Relaxed surfaces of Y2IrGaW2O12 (P21)

Miller indices refer to the conventional cell with roughly a = 5.2 Å, b = 7.3 Å, c = 11.0 Å, beta = 90.9°. A slab's termination, or an adsorbate's site, needn't be the most stable one. Unless it was free, the lattice is the bulk crystal's, which may come from another functional.

A (10-3) slab (6 Ga, 6 Ir, 72 O, 12 W and 12 Y atoms), relaxed in r2SCAN with the first 40 atoms held:
108
Lattice="7.3487 0 0 0 18.8533 0 0 0 24.3815" pbc="T T F"
O 6.91 9.233 9.293
O 0.487 1.308 9.446
O 4.162 9.19 9.418
O 3.236 1.265 9.572
O 3.352 6.42 9.841
O 0.307 6.434 10.014
O 5.524 13.187 10.001
O 0.483 11.791 10.114
O 3.176 11.736 10.215
O 7.049 15.479 10.343
Y 5.552 7.476 10.383
O 3.968 15.561 10.378
O 1.746 4.082 10.54
W 7.319 13.533 10.546
Ga 3.72 13.648 10.537
Y 5.51 17.223 10.709
Ir 3.675 4.633 10.793
O 1.883 9.402 10.857
W 3.626 10.137 10.929
O 1.804 14.022 10.893
O 5.479 0.654 10.989
W 7.3 4.539 10.953
O 5.557 5.274 11.025
Ir 0.001 10.042 11.089
Y 1.835 16.306 11.173
Ga 0.045 1.028 11.345
W 3.644 1.143 11.336
O 5.421 10.593 11.343
Y 1.878 7.199 11.499
O 0.294 17.968 11.504
O 3.375 18.05 11.539
O 6.851 2.94 11.668
O 4.157 2.885 11.768
O 1.85 1.489 11.881
O 3.981 8.241 11.868
O 7.027 8.256 12.041
O 6.91 13.41 12.31
O 4.162 13.367 12.436
O 0.487 5.486 12.464
O 3.236 5.443 12.59
O 4.475 5.072 6.526
O 3.164 15.907 6.484
O 5.561 9.286 6.907
O 0.126 2.176 7.001
O 3.405 2.29 6.985
O 0.406 7.723 6.995
O 3.393 7.699 7.164
O 7.177 11.334 7.252
O 3.903 11.421 7.397
O 1.669 18.844 7.406
Y 5.396 3.213 7.465
Ga 3.757 9.561 7.535
W 7.253 9.425 7.554
O 1.963 5.37 7.655
O 1.822 9.88 7.68
Ir 3.582 0.475 7.822
W 3.754 6.078 7.816
Y 5.491 12.893 7.802
O 5.518 15.226 7.805
W 0.02 0.511 7.929
O 5.493 0.951 7.894
Ir 0.113 6.078 8.068
W 3.579 15.79 8.141
Y 1.872 12.079 8.18
Y 1.884 3.193 8.314
O 5.524 6.575 8.381
Ga 7.276 15.726 8.441
O 0.288 13.78 8.496
O 3.388 13.842 8.471
O 6.862 17.615 8.46
O 4.103 17.497 8.68
O 1.79 16.089 8.801
O 3.981 4.121 8.893
O 7.064 4.204 8.978
O 3.39 10.472 12.904
O 0.306 10.554 12.989
O 5.464 17.44 13.081
O 0.428 16.032 13.2
O 7.063 0.834 13.411
O 3.962 0.896 13.386
O 3.187 15.914 13.421
Ga 3.602 17.803 13.441
O 1.849 8.1 13.501
Y 5.559 11.483 13.568
Y 5.546 2.597 13.702
W 7.253 17.739 13.741
Ir 3.787 8.598 13.814
O 1.818 13.725 13.985
W 3.693 14.165 13.953
Y 1.816 1.783 14.08
W 0.079 8.597 14.066
Ir 7.256 14.202 14.06
O 1.844 18.303 14.077
O 5.496 4.796 14.203
O 5.638 9.306 14.227
Ga 0.082 5.115 14.347
W 3.579 5.251 14.328
Y 1.721 11.463 14.417
O 0.228 3.255 14.485
O 5.343 14.686 14.476
O 3.502 3.342 14.631
O 7.066 6.977 14.719
O 4.08 6.953 14.887
O 7.079 12.387 14.897
O 3.799 12.501 14.882
O 1.886 5.39 14.974
O 0.8 9.603 15.357
O 6.838 17.622 15.398

A (10-3) slab with H2O added as an adsorbate (6 Ga, 2 H, 6 Ir, 73 O, 12 W and 12 Y atoms), relaxed in r2SCAN with the first 34 atoms held:
111
Lattice="7.3487 0 0 0 18.8533 0 0 0 24.3815" pbc="T T F"
O 4.475 5.072 6.525
O 3.164 15.907 6.484
O 5.561 9.286 6.907
O 0.126 2.176 7.001
O 3.405 2.29 6.985
O 0.406 7.723 6.995
O 3.393 7.699 7.164
O 7.177 11.334 7.252
O 3.903 11.421 7.397
O 1.669 18.844 7.406
Y 5.396 3.213 7.465
Ga 3.757 9.561 7.535
W 7.253 9.425 7.554
O 1.963 5.37 7.655
O 1.822 9.88 7.68
Ir 3.582 0.475 7.822
W 3.754 6.078 7.816
Y 5.491 12.893 7.802
O 5.518 15.226 7.805
W 0.02 0.511 7.929
O 5.493 0.951 7.894
Ir 0.113 6.078 8.068
W 3.579 15.79 8.141
Y 1.872 12.079 8.18
Y 1.884 3.193 8.314
O 5.524 6.575 8.381
Ga 7.276 15.726 8.441
O 0.288 13.78 8.496
O 3.388 13.842 8.471
O 6.862 17.615 8.459
O 4.103 17.497 8.68
O 1.79 16.089 8.801
O 3.981 4.121 8.893
O 7.064 4.204 8.978
O 6.928 9.215 9.298
O 0.459 1.285 9.488
O 3.198 1.254 9.528
O 4.198 9.266 9.471
O 3.381 6.453 9.81
O 0.3 6.432 9.999
O 5.527 13.141 9.999
O 0.487 11.774 10.134
O 3.172 11.756 10.258
Y 5.523 7.491 10.415
Ga 3.701 13.701 10.448
O 6.978 15.478 10.354
O 3.929 15.564 10.387
O 1.761 4.101 10.473
W 7.322 13.516 10.541
Y 5.445 17.227 10.677
Ir 3.674 4.681 10.777
W 7.299 4.509 10.893
O 1.91 9.413 10.873
O 1.768 14.023 10.89
O 5.416 0.671 10.954
W 3.658 10.17 11.008
O 5.569 5.274 11.051
Ir 0.026 10.04 11.12
Y 1.768 16.322 11.158
W 3.627 1.19 11.32
Ga 0.008 0.965 11.39
O 5.454 10.606 11.433
O 0.221 17.958 11.45
Y 1.936 7.22 11.481
O 3.277 18.062 11.462
O 6.824 2.909 11.604
O 4.127 2.925 11.733
O 1.814 1.537 11.844
O 3.998 8.254 11.914
O 7.052 8.246 12.058
O 4.165 13.355 12.3
O 6.914 13.481 12.342
O 0.531 5.464 12.389
O 3.235 5.533 12.578
O 3.378 10.572 12.942
O 0.34 10.561 13.045
O 5.417 17.458 13.06
O 0.421 16.045 13.197
O 3.934 0.904 13.327
O 3.158 15.92 13.331
O 7.02 0.824 13.388
Ga 3.537 17.813 13.361
O 1.797 8.237 13.608
Y 5.637 11.587 13.582
Y 5.507 2.617 13.669
W 7.201 17.732 13.731
W 3.739 14.189 13.823
Ir 3.696 8.779 13.914
Y 1.802 1.802 14.045
W 7.319 8.576 13.965
O 1.88 13.697 14.032
O 1.802 18.32 14.036
Ir 7.326 14.209 14.077
O 5.479 4.799 14.161
O 5.625 9.392 14.212
Ga 0.076 5.083 14.255
W 3.565 5.295 14.316
O 5.387 14.717 14.329
O 0.195 3.235 14.441
Y 1.843 11.443 14.523
O 3.478 3.349 14.598
O 6.97 6.964 14.581
O 3.916 12.591 14.831
O 1.838 5.411 14.917
O 4.04 6.958 14.853
O 7.173 12.415 14.946
O 6.805 17.613 15.389
O 0.611 9.587 15.521
O 3.154 9.716 15.673
H 1.453 9.239 15.894
H 3.902 9.754 16.275

A (10-3) slab with H2O added as an adsorbate (6 Ga, 2 H, 6 Ir, 73 O, 12 W and 12 Y atoms), relaxed in r2SCAN with the first 34 atoms held:
111
Lattice="7.3487 0 0 0 18.8533 0 0 0 24.3815" pbc="T T F"
O 4.475 5.072 6.525
O 3.164 15.907 6.484
O 5.561 9.286 6.907
O 0.126 2.176 7.001
O 3.405 2.29 6.985
O 0.406 7.723 6.995
O 3.393 7.699 7.164
O 7.177 11.334 7.252
O 3.903 11.421 7.397
O 1.669 18.844 7.406
Y 5.396 3.213 7.465
Ga 3.757 9.561 7.535
W 7.253 9.425 7.554
O 1.963 5.37 7.655
O 1.822 9.88 7.68
Ir 3.582 0.475 7.822
W 3.754 6.078 7.816
Y 5.491 12.893 7.802
O 5.518 15.226 7.805
W 0.02 0.511 7.929
O 5.493 0.951 7.894
Ir 0.113 6.078 8.068
W 3.579 15.79 8.141
Y 1.872 12.079 8.18
Y 1.884 3.193 8.314
O 5.524 6.575 8.381
Ga 7.276 15.726 8.441
O 0.288 13.78 8.496
O 3.388 13.842 8.471
O 6.862 17.615 8.459
O 4.103 17.497 8.68
O 1.79 16.089 8.801
O 3.981 4.121 8.893
O 7.064 4.204 8.978
O 6.924 9.208 9.295
O 0.463 1.288 9.486
O 3.204 1.256 9.528
O 4.196 9.263 9.483
O 3.39 6.454 9.81
O 0.289 6.429 9.995
O 5.521 13.146 9.997
O 0.473 11.774 10.129
O 3.165 11.763 10.272
Y 5.542 7.496 10.438
Ga 3.699 13.701 10.446
O 6.977 15.479 10.356
O 3.928 15.564 10.387
O 1.763 4.104 10.471
W 7.318 13.511 10.544
Y 5.444 17.225 10.678
Ir 3.677 4.682 10.774
W 7.301 4.508 10.894
O 1.897 9.43 10.854
O 1.764 14.023 10.886
O 5.422 0.671 10.956
W 3.641 10.165 11.01
O 5.571 5.271 11.051
Ir 0.006 10.027 11.119
Y 1.766 16.32 11.158
W 3.634 1.193 11.32
Ga 0.016 0.966 11.382
O 5.438 10.608 11.445
Y 1.906 7.223 11.46
O 0.222 17.962 11.453
O 3.281 18.065 11.46
O 6.829 2.904 11.601
O 4.132 2.928 11.734
O 1.818 1.54 11.843
O 3.997 8.279 11.925
O 7.074 8.255 12.088
O 4.154 13.356 12.306
O 6.902 13.472 12.342
O 0.534 5.459 12.388
O 3.25 5.536 12.569
O 3.363 10.511 12.971
O 0.319 10.565 13.016
O 5.416 17.465 13.067
O 0.404 16.055 13.193
O 3.937 0.911 13.328
O 3.152 15.919 13.303
O 7.031 0.834 13.394
Ga 3.537 17.814 13.358
O 1.847 8.132 13.512
Y 5.568 11.51 13.6
Y 5.54 2.622 13.659
W 7.199 17.742 13.735
W 3.698 14.18 13.822
Ir 3.736 8.683 13.912
Y 1.808 1.805 14.038
O 1.823 13.747 13.981
O 1.805 18.319 14.036
O 5.507 4.805 14.125
W 0.064 8.614 14.071
Ir 7.262 14.241 14.075
Ga 0.093 5.119 14.263
W 3.587 5.272 14.298
O 5.655 9.333 14.251
O 0.221 3.257 14.444
Y 1.729 11.511 14.427
O 5.325 14.721 14.379
O 3.512 3.355 14.599
O 7.059 6.981 14.688
O 3.821 12.555 14.811
O 1.879 5.404 14.923
O 4.11 6.913 14.927
O 7.093 12.427 14.921
O 0.832 9.6 15.401
O 6.809 17.616 15.395
O 3.304 9.127 15.934
H 2.306 9.098 15.96
H 3.638 8.306 16.343

A (10-3) slab with H2O added as an adsorbate (6 Ga, 2 H, 6 Ir, 73 O, 12 W and 12 Y atoms), relaxed in r2SCAN with the first 34 atoms held:
111
Lattice="7.3487 0 0 0 18.8533 0 0 0 24.3815" pbc="T T F"
O 4.475 5.072 6.525
O 3.164 15.907 6.484
O 5.561 9.286 6.907
O 0.126 2.176 7.001
O 3.405 2.29 6.985
O 0.406 7.723 6.995
O 3.393 7.699 7.164
O 7.177 11.334 7.252
O 3.903 11.421 7.397
O 1.669 18.844 7.406
Y 5.396 3.213 7.465
Ga 3.757 9.561 7.535
W 7.253 9.425 7.554
O 1.963 5.37 7.655
O 1.822 9.88 7.68
Ir 3.582 0.475 7.822
W 3.754 6.078 7.816
Y 5.491 12.893 7.802
O 5.518 15.226 7.805
W 0.02 0.511 7.929
O 5.493 0.951 7.894
Ir 0.113 6.078 8.068
W 3.579 15.79 8.141
Y 1.872 12.079 8.18
Y 1.884 3.193 8.314
O 5.524 6.575 8.381
Ga 7.276 15.726 8.441
O 0.288 13.78 8.496
O 3.388 13.842 8.471
O 6.862 17.615 8.459
O 4.103 17.497 8.68
O 1.79 16.089 8.801
O 3.981 4.121 8.893
O 7.064 4.204 8.978
O 6.924 9.202 9.293
O 3.209 1.247 9.533
O 0.464 1.284 9.489
O 4.192 9.255 9.493
O 3.393 6.456 9.815
O 0.281 6.423 9.994
O 5.518 13.152 9.992
O 0.471 11.772 10.128
O 3.159 11.777 10.262
Y 5.554 7.5 10.433
Ga 3.704 13.708 10.447
O 6.979 15.48 10.367
O 3.93 15.57 10.388
O 1.762 4.105 10.471
W 7.314 13.501 10.569
Y 5.443 17.219 10.673
Ir 3.677 4.683 10.776
O 1.904 9.426 10.841
W 7.299 4.505 10.897
O 1.769 14.024 10.885
O 5.425 0.665 10.964
W 3.636 10.192 11.004
O 5.57 5.271 11.056
Ir 0.012 10.018 11.114
Y 1.772 16.305 11.153
W 3.635 1.189 11.325
Ga 0.013 0.971 11.384
O 5.443 10.591 11.425
Y 1.883 7.218 11.451
O 0.221 17.967 11.488
O 3.283 18.062 11.464
O 6.826 2.898 11.606
O 4.13 2.926 11.731
O 1.816 1.537 11.847
O 3.975 8.275 11.925
O 7.082 8.242 12.079
O 4.162 13.359 12.306
O 6.92 13.423 12.343
O 0.531 5.449 12.391
O 3.253 5.536 12.575
O 0.338 10.547 13.007
O 3.39 10.48 12.956
O 5.419 17.469 13.097
O 0.411 16.062 13.178
O 3.937 0.91 13.331
O 3.159 15.916 13.297
O 7.028 0.826 13.42
Ga 3.527 17.808 13.36
O 1.876 8.095 13.503
Y 5.598 11.509 13.585
Y 5.535 2.637 13.659
W 7.203 17.736 13.72
W 3.688 14.166 13.827
Ir 3.799 8.613 13.861
Y 1.809 1.818 14.038
O 1.825 13.755 13.978
O 1.803 18.324 14.043
O 5.502 4.823 14.145
W 0.114 8.608 14.088
Ir 7.266 14.263 14.129
Ga 0.093 5.133 14.279
W 3.588 5.288 14.307
O 5.669 9.316 14.253
O 0.216 3.267 14.44
Y 1.728 11.5 14.43
O 5.301 14.717 14.428
O 3.512 3.363 14.588
O 7.087 6.976 14.712
O 3.824 12.523 14.797
O 1.888 5.388 14.937
O 4.09 6.956 14.933
O 7.095 12.414 14.934
O 0.85 9.61 15.375
O 6.863 17.521 15.415
O 0.237 15.079 16.003
H 7.269 16.032 15.955
H 6.982 14.604 16.589

A (10-3) slab with NH3 added as an adsorbate (6 Ga, 3 H, 6 Ir, 1 N, 72 O, 12 W and 12 Y atoms), relaxed in r2SCAN with the first 34 atoms held:
112
Lattice="7.3487 0 0 0 18.8533 0 0 0 24.3815" pbc="T T F"
O 4.475 5.072 6.525
O 3.164 15.907 6.484
O 5.561 9.286 6.907
O 0.126 2.176 7.001
O 3.405 2.29 6.985
O 0.406 7.723 6.995
O 3.393 7.699 7.164
O 7.177 11.334 7.252
O 3.903 11.421 7.397
O 1.669 18.844 7.406
Y 5.396 3.213 7.465
Ga 3.757 9.561 7.535
W 7.253 9.425 7.554
O 1.963 5.37 7.655
O 1.822 9.88 7.68
Ir 3.582 0.475 7.822
W 3.754 6.078 7.816
Y 5.491 12.893 7.802
O 5.518 15.226 7.805
W 0.02 0.511 7.929
O 5.493 0.951 7.894
Ir 0.113 6.078 8.068
W 3.579 15.79 8.141
Y 1.872 12.079 8.18
Y 1.884 3.193 8.314
O 5.524 6.575 8.381
Ga 7.276 15.726 8.441
O 0.288 13.78 8.496
O 3.388 13.842 8.471
O 6.862 17.615 8.459
O 4.103 17.497 8.68
O 1.79 16.089 8.801
O 3.981 4.121 8.893
O 7.064 4.204 8.978
O 6.92 9.202 9.292
O 0.466 1.288 9.485
O 3.209 1.252 9.53
O 4.192 9.262 9.474
O 3.386 6.454 9.811
O 0.29 6.43 9.998
O 5.52 13.147 10.002
O 0.472 11.776 10.123
O 3.163 11.764 10.276
Y 5.537 7.494 10.443
Ga 3.698 13.697 10.448
O 6.978 15.479 10.355
O 3.929 15.56 10.39
O 1.764 4.103 10.473
W 7.319 13.512 10.541
Y 5.446 17.225 10.678
Ir 3.677 4.682 10.772
W 7.304 4.513 10.895
O 1.89 9.434 10.852
O 1.763 14.022 10.891
O 5.428 0.67 10.956
W 3.638 10.155 11.006
O 5.571 5.27 11.054
Ir 0.001 10.025 11.108
Y 1.769 16.321 11.157
W 3.64 1.194 11.321
Ga 0.021 0.967 11.38
O 5.436 10.606 11.429
Y 1.906 7.233 11.476
O 0.226 17.963 11.454
O 3.287 18.061 11.461
O 6.835 2.905 11.601
O 4.138 2.928 11.732
O 1.824 1.538 11.842
O 3.982 8.285 11.919
O 7.073 8.263 12.095
O 4.152 13.359 12.317
O 6.899 13.472 12.342
O 0.534 5.464 12.393
O 3.245 5.526 12.569
O 3.371 10.531 12.968
O 0.314 10.581 12.991
O 5.424 17.462 13.069
O 0.412 16.057 13.191
O 3.946 0.908 13.326
O 3.161 15.917 13.316
O 7.037 0.833 13.395
Ga 3.544 17.814 13.358
O 1.855 8.161 13.536
Y 5.57 11.535 13.56
Y 5.551 2.621 13.657
W 7.207 17.743 13.735
W 3.697 14.179 13.835
Ir 3.751 8.719 13.944
Y 1.817 1.809 14.037
O 1.824 13.756 13.977
O 1.812 18.318 14.037
O 5.515 4.798 14.137
W 0.074 8.631 14.083
Ir 7.262 14.245 14.073
Ga 0.102 5.127 14.27
W 3.591 5.265 14.295
O 5.661 9.378 14.268
O 0.231 3.26 14.442
Y 1.715 11.514 14.384
O 5.327 14.714 14.392
O 3.52 3.344 14.599
O 7.068 6.995 14.702
O 3.814 12.545 14.828
O 1.889 5.405 14.938
O 4.137 6.91 14.866
O 7.084 12.432 14.914
O 0.795 9.652 15.394
O 6.817 17.615 15.396
N 3.488 9.121 15.97
H 2.496 9.202 16.209
H 4.012 9.914 16.332
H 3.86 8.271 16.396

A (10-3) slab with NH3 added as an adsorbate (6 Ga, 3 H, 6 Ir, 1 N, 72 O, 12 W and 12 Y atoms), relaxed in r2SCAN with the first 34 atoms held:
112
Lattice="7.3487 0 0 0 18.8533 0 0 0 24.3815" pbc="T T F"
O 4.475 5.072 6.525
O 3.164 15.907 6.484
O 5.561 9.286 6.907
O 0.126 2.176 7.001
O 3.405 2.29 6.985
O 0.406 7.723 6.995
O 3.393 7.699 7.164
O 7.177 11.334 7.252
O 3.903 11.421 7.397
O 1.669 18.844 7.406
Y 5.396 3.213 7.465
Ga 3.757 9.561 7.535
W 7.253 9.425 7.554
O 1.963 5.37 7.655
O 1.822 9.88 7.68
Ir 3.582 0.475 7.822
W 3.754 6.078 7.816
Y 5.491 12.893 7.802
O 5.518 15.226 7.805
W 0.02 0.511 7.929
O 5.493 0.951 7.894
Ir 0.113 6.078 8.068
W 3.579 15.79 8.141
Y 1.872 12.079 8.18
Y 1.884 3.193 8.314
O 5.524 6.575 8.381
Ga 7.276 15.726 8.441
O 0.288 13.78 8.496
O 3.388 13.842 8.471
O 6.862 17.615 8.459
O 4.103 17.497 8.68
O 1.79 16.089 8.801
O 3.981 4.121 8.893
O 7.064 4.204 8.978
O 6.919 9.199 9.29
O 0.463 1.284 9.489
O 3.208 1.263 9.526
O 4.189 9.255 9.49
O 3.391 6.457 9.814
O 0.278 6.425 9.994
O 5.521 13.142 9.999
O 0.474 11.766 10.12
O 3.159 11.779 10.267
Y 5.549 7.495 10.433
O 6.978 15.483 10.354
O 3.931 15.569 10.386
O 1.761 4.107 10.473
W 7.326 13.506 10.529
Ga 3.723 13.707 10.502
Y 5.447 17.219 10.67
Ir 3.675 4.684 10.776
O 1.895 9.431 10.842
W 7.297 4.502 10.896
O 1.765 14.021 10.876
O 5.424 0.67 10.961
W 3.629 10.19 10.998
O 5.569 5.271 11.056
Ir 0.002 10.019 11.11
Y 1.772 16.306 11.156
W 3.636 1.195 11.317
Ga 0.016 0.962 11.387
O 5.434 10.593 11.428
O 3.278 18.071 11.45
Y 1.877 7.217 11.452
O 0.224 17.96 11.475
O 6.827 2.898 11.605
O 4.132 2.93 11.735
O 1.818 1.539 11.845
O 3.965 8.275 11.923
O 7.07 8.247 12.077
O 6.906 13.46 12.32
O 0.527 5.45 12.391
O 4.141 13.373 12.361
O 3.249 5.534 12.575
O 3.385 10.476 12.955
O 0.317 10.556 12.998
O 5.416 17.466 13.076
O 0.402 16.043 13.192
O 3.936 0.911 13.328
O 3.157 15.916 13.265
Ga 3.53 17.813 13.339
O 7.035 0.826 13.412
O 1.861 8.1 13.499
Y 5.554 11.528 13.582
Y 5.536 2.632 13.657
W 7.196 17.727 13.732
Ir 3.787 8.609 13.86
O 1.811 13.703 13.924
W 3.669 14.2 13.923
Y 1.804 1.811 14.034
O 5.497 4.82 14.146
W 0.094 8.61 14.085
Ir 7.259 14.204 14.054
O 1.812 18.306 14.061
Ga 0.088 5.132 14.277
W 3.583 5.283 14.307
O 5.653 9.321 14.251
O 0.215 3.266 14.441
Y 1.747 11.469 14.4
O 5.36 14.685 14.388
O 3.507 3.36 14.591
O 7.075 6.976 14.709
O 3.809 12.505 14.838
O 1.883 5.389 14.937
O 4.083 6.955 14.932
O 7.099 12.415 14.924
O 0.834 9.61 15.371
O 6.815 17.572 15.401
N 3.191 15.149 15.996
H 2.362 15.737 15.985
H 3.987 15.721 16.263
H 3.077 14.433 16.705

A (10-3) slab with NH3 added as an adsorbate (6 Ga, 3 H, 6 Ir, 1 N, 72 O, 12 W and 12 Y atoms), relaxed in r2SCAN with the first 34 atoms held:
112
Lattice="7.3487 0 0 0 18.8533 0 0 0 24.3815" pbc="T T F"
O 4.475 5.072 6.525
O 3.164 15.907 6.484
O 5.561 9.286 6.907
O 0.126 2.176 7.001
O 3.405 2.29 6.985
O 0.406 7.723 6.995
O 3.393 7.699 7.164
O 7.177 11.334 7.252
O 3.903 11.421 7.397
O 1.669 18.844 7.406
Y 5.396 3.213 7.465
Ga 3.757 9.561 7.535
W 7.253 9.425 7.554
O 1.963 5.37 7.655
O 1.822 9.88 7.68
Ir 3.582 0.475 7.822
W 3.754 6.078 7.816
Y 5.491 12.893 7.802
O 5.518 15.226 7.805
W 0.02 0.511 7.929
O 5.493 0.951 7.894
Ir 0.113 6.078 8.068
W 3.579 15.79 8.141
Y 1.872 12.079 8.18
Y 1.884 3.193 8.314
O 5.524 6.575 8.381
Ga 7.276 15.726 8.441
O 0.288 13.78 8.496
O 3.388 13.842 8.471
O 6.862 17.615 8.459
O 4.103 17.497 8.68
O 1.79 16.089 8.801
O 3.981 4.121 8.893
O 7.064 4.204 8.978
O 6.919 9.205 9.293
O 3.194 1.218 9.543
O 0.462 1.293 9.484
O 4.189 9.254 9.492
O 3.394 6.453 9.816
O 0.277 6.431 9.992
O 5.524 13.143 9.995
O 0.474 11.775 10.134
O 3.158 11.771 10.258
Y 5.548 7.491 10.433
Ga 3.706 13.709 10.437
O 6.984 15.477 10.36
O 3.933 15.566 10.387
O 1.759 4.109 10.473
W 7.323 13.518 10.546
Y 5.451 17.221 10.692
Ir 3.675 4.674 10.778
O 1.895 9.425 10.844
O 5.424 0.666 10.946
W 7.296 4.505 10.893
O 1.772 14.019 10.888
W 3.627 10.185 11.001
O 5.567 5.273 11.055
Ir 0.004 10.019 11.114
Y 1.794 16.324 11.183
W 3.629 1.15 11.337
Ga 0.006 0.962 11.371
Y 1.882 7.204 11.446
O 5.434 10.59 11.433
O 0.246 17.96 11.455
O 3.299 18.059 11.54
O 6.818 2.906 11.593
O 4.117 2.91 11.734
O 1.81 1.541 11.827
O 3.967 8.273 11.923
O 7.073 8.246 12.08
O 4.169 13.331 12.296
O 6.897 13.482 12.341
O 0.524 5.454 12.392
O 3.243 5.529 12.575
O 0.327 10.548 13.008
O 3.379 10.469 12.959
O 5.464 17.443 13.013
O 0.412 16.044 13.228
O 3.147 15.859 13.271
O 3.935 0.921 13.351
O 7.005 0.853 13.366
O 1.864 8.085 13.503
Ga 3.608 17.802 13.523
Y 5.518 2.639 13.632
Y 5.574 11.463 13.597
W 7.225 17.75 13.711
W 3.676 14.139 13.805
Ir 3.785 8.594 13.864
Y 1.783 1.826 13.998
O 1.805 13.707 13.995
O 1.757 18.335 14.006
O 5.488 4.832 14.135
W 0.103 8.588 14.086
Ir 7.235 14.21 14.092
Ga 0.081 5.127 14.274
W 3.576 5.282 14.309
O 5.657 9.294 14.258
O 0.2 3.269 14.442
Y 1.729 11.456 14.437
O 5.274 14.719 14.462
O 3.498 3.371 14.599
O 7.075 6.966 14.721
O 3.814 12.501 14.791
O 1.875 5.394 14.935
O 4.077 6.957 14.948
O 7.082 12.399 14.931
O 0.832 9.592 15.379
O 6.785 17.679 15.382
H 4.474 16.542 15.546
N 4.059 17.471 15.501
H 4.787 18.077 15.87
H 3.226 17.507 16.077

A (10-3) slab with NH3 added as an adsorbate (6 Ga, 3 H, 6 Ir, 1 N, 72 O, 12 W and 12 Y atoms), relaxed in r2SCAN with the first 34 atoms held:
112
Lattice="7.3487 0 0 0 18.8533 0 0 0 24.3815" pbc="T T F"
O 4.475 5.072 6.525
O 3.164 15.907 6.484
O 5.561 9.286 6.907
O 0.126 2.176 7.001
O 3.405 2.29 6.985
O 0.406 7.723 6.995
O 3.393 7.699 7.164
O 7.177 11.334 7.252
O 3.903 11.421 7.397
O 1.669 18.844 7.406
Y 5.396 3.213 7.465
Ga 3.757 9.561 7.535
W 7.253 9.425 7.554
O 1.963 5.37 7.655
O 1.822 9.88 7.68
Ir 3.582 0.475 7.822
W 3.754 6.078 7.816
Y 5.491 12.893 7.802
O 5.518 15.226 7.805
W 0.02 0.511 7.929
O 5.493 0.951 7.894
Ir 0.113 6.078 8.068
W 3.579 15.79 8.141
Y 1.872 12.079 8.18
Y 1.884 3.193 8.314
O 5.524 6.575 8.381
Ga 7.276 15.726 8.441
O 0.288 13.78 8.496
O 3.388 13.842 8.471
O 6.862 17.615 8.459
O 4.103 17.497 8.68
O 1.79 16.089 8.801
O 3.981 4.121 8.893
O 7.064 4.204 8.978
O 6.925 9.202 9.293
O 0.464 1.284 9.488
O 3.205 1.252 9.529
O 4.195 9.256 9.49
O 3.394 6.457 9.814
O 0.282 6.425 9.993
O 5.516 13.156 9.992
O 0.473 11.774 10.13
O 3.16 11.778 10.262
Y 5.557 7.5 10.431
Ga 3.7 13.71 10.445
O 6.98 15.477 10.373
O 3.924 15.572 10.392
O 1.764 4.106 10.47
W 7.31 13.499 10.58
Y 5.44 17.218 10.675
Ir 3.678 4.685 10.775
O 1.909 9.427 10.84
W 7.3 4.508 10.895
O 1.766 14.024 10.901
O 5.422 0.664 10.955
W 3.641 10.193 11.001
O 5.571 5.274 11.056
Ir 0.017 10.016 11.111
Y 1.763 16.303 11.162
W 3.635 1.19 11.32
Ga 0.013 0.971 11.379
Y 1.887 7.219 11.448
O 5.449 10.59 11.42
O 0.219 17.963 11.489
O 3.274 18.063 11.466
O 6.825 2.903 11.598
O 4.132 2.927 11.727
O 1.818 1.54 11.84
O 3.979 8.276 11.922
O 7.088 8.241 12.078
O 4.154 13.36 12.305
O 6.906 13.403 12.343
O 0.534 5.449 12.392
O 3.255 5.538 12.575
O 0.348 10.541 13.003
O 3.4 10.48 12.953
O 5.409 17.471 13.083
O 0.405 16.078 13.241
O 3.938 0.915 13.327
O 3.159 15.916 13.316
O 7.032 0.849 13.387
Ga 3.519 17.816 13.361
O 1.884 8.095 13.501
Y 5.616 11.509 13.582
Y 5.536 2.643 13.653
W 7.184 17.764 13.728
W 3.706 14.168 13.831
Ir 3.807 8.612 13.859
Y 1.809 1.825 14.031
O 1.843 13.762 14.044
O 5.504 4.827 14.142
W 0.121 8.606 14.086
O 1.803 18.333 14.068
Ir 7.281 14.263 14.174
Ga 0.096 5.135 14.279
W 3.59 5.291 14.307
O 5.677 9.317 14.253
O 0.215 3.27 14.445
Y 1.743 11.487 14.417
O 5.313 14.718 14.435
O 3.514 3.366 14.587
O 7.093 6.976 14.713
O 3.847 12.522 14.798
O 1.891 5.389 14.94
O 4.094 6.959 14.936
O 7.116 12.393 14.937
O 0.862 9.608 15.372
O 6.792 17.683 15.412
N 0.258 15.043 16.022
H 7.227 16.001 16.065
H 1.248 15.095 16.248
H 7.153 14.455 16.717
